Relaxed point defects in TlPa3Y2O12 (P-3m1)

Each is one defect in a periodic cell, named by the atoms that it adds and removes. Nearby atoms may have rearranged, and its site needn't be the most stable one. Unless it was free, the lattice is the bulk crystal's, which may come from another functional.

One O vacancy (O83Pa21Tl7Y14), relaxed in r2SCAN:
125
Lattice="-7.6493 -6.6245 0 9.5617 -3.3123 0 0 0 18.5818" pbc="T T T"
Tl 1.912 -9.768 0.035
O 3.855 -4.249 0.854
O -2.078 -7.6 1.008
O -0.073 -4.36 0.974
O -3.626 -4.349 1.021
O 2.104 -1.252 1.031
O 7.467 -4.541 1.066
O 0.181 -6.749 2.332
O 3.647 -6.694 2.274
O 1.92 -3.392 2.631
O 5.713 -3.293 2.639
O 1.91 -9.892 2.671
O -3.85 -6.592 2.724
O -1.891 -3.332 2.797
Pa -1.931 -7.753 3.212
Pa -3.796 -4.432 3.191
Pa 0.022 -4.424 3.203
Pa 3.8 -4.41 3.185
Pa 7.635 -4.432 3.192
Pa 1.916 -1.108 3.205
Pa 1.909 -7.755 3.308
O -1.792 -5.612 3.832
O 5.606 -5.567 3.81
O -0.014 -8.788 3.922
O 1.927 -5.592 3.921
O -5.752 -5.427 3.92
O 0.047 -2.21 3.865
O 3.801 -2.229 3.871
O 7.612 -4.446 5.347
O -1.944 -7.744 5.398
O 1.898 -7.743 5.444
O -3.76 -4.437 5.361
O 0.014 -4.418 5.378
O 3.815 -4.412 5.369
O 1.922 -1.084 5.381
Y 5.723 -5.534 6.245
Y 0.002 -2.213 6.239
Y 3.819 -2.214 6.249
Y -0.024 -8.843 6.268
Y -5.723 -5.528 6.265
Y -1.895 -5.533 6.252
Y 1.917 -5.515 6.27
O -3.825 -6.621 7.127
O -0.005 -6.629 7.119
O 3.841 -6.631 7.104
O -1.906 -3.309 7.115
O 1.906 -3.309 7.114
O 5.734 -3.33 7.117
O -0.013 -0.019 7.112
O -0.004 -8.834 8.632
O -5.743 -5.521 8.629
O -1.909 -5.519 8.628
O 1.919 -5.522 8.625
O 5.734 -5.526 8.624
O 0.004 -2.211 8.631
O 3.824 -2.213 8.628
Pa -3.824 -6.626 9.299
Pa 0 -6.624 9.299
Pa 3.826 -6.627 9.296
Pa -1.91 -3.312 9.29
Pa 1.912 -3.31 9.296
Pa 5.735 -3.316 9.297
Pa -0.001 -0.004 9.293
O -1.914 -7.726 9.956
O 1.912 -7.726 9.957
O -3.828 -4.415 9.954
O 0.007 -4.417 9.957
O 3.824 -4.421 9.961
O 7.649 -4.417 9.956
O 1.914 -1.106 9.962
O -7.646 -6.621 11.464
O -3.824 -6.616 11.469
O -0.001 -6.624 11.469
O 3.825 -6.631 11.475
O -1.91 -3.312 11.463
O 1.913 -3.309 11.473
O 5.738 -3.302 11.465
Y -1.908 -7.727 12.335
Y 1.911 -7.725 12.342
Y -3.827 -4.411 12.327
Y 0.009 -4.402 12.342
Y 3.817 -4.411 12.336
Y 7.663 -4.41 12.342
Y 1.906 -1.108 12.351
O 0.01 -8.829 13.203
O -5.74 -5.543 13.22
O -1.909 -5.504 13.194
O 1.903 -5.521 13.202
O 5.744 -5.499 13.179
O -0.001 -2.199 13.211
O 3.827 -2.192 13.198
O -1.876 -7.719 14.7
O 1.919 -7.713 14.703
O -3.848 -4.382 14.684
O 0.024 -4.386 14.709
O 3.797 -4.41 14.681
O 7.671 -4.401 14.711
O 1.892 -1.154 14.753
Pa 5.736 -5.503 15.345
Pa -0.006 -8.814 15.379
Pa -5.721 -5.505 15.385
Pa -1.914 -5.501 15.353
Pa 1.913 -5.528 15.383
Pa -0.008 -2.201 15.41
Pa 3.839 -2.205 15.375
O -3.816 -6.606 15.869
O -1.928 -3.301 15.947
O 5.739 -3.332 15.916
O 1.916 -9.89 16.018
O 0.029 -6.583 15.969
O 3.798 -6.582 15.983
O 1.934 -3.398 16.131
O -0.347 -8.643 17.646
O -1.932 -5.49 17.597
O 5.752 -5.496 17.621
O -5.386 -5.33 17.636
O -0.023 -2.314 17.64
O 3.888 -2.112 17.553
O 1.898 -5.78 17.885
Tl 3.989 -6.531 18.546
Tl -3.819 -6.611 18.566
Tl -0.168 -6.534 18.557
Tl -1.891 -3.267 18.564
Tl 1.897 -3.303 18.562
Tl 5.69 -3.25 18.564
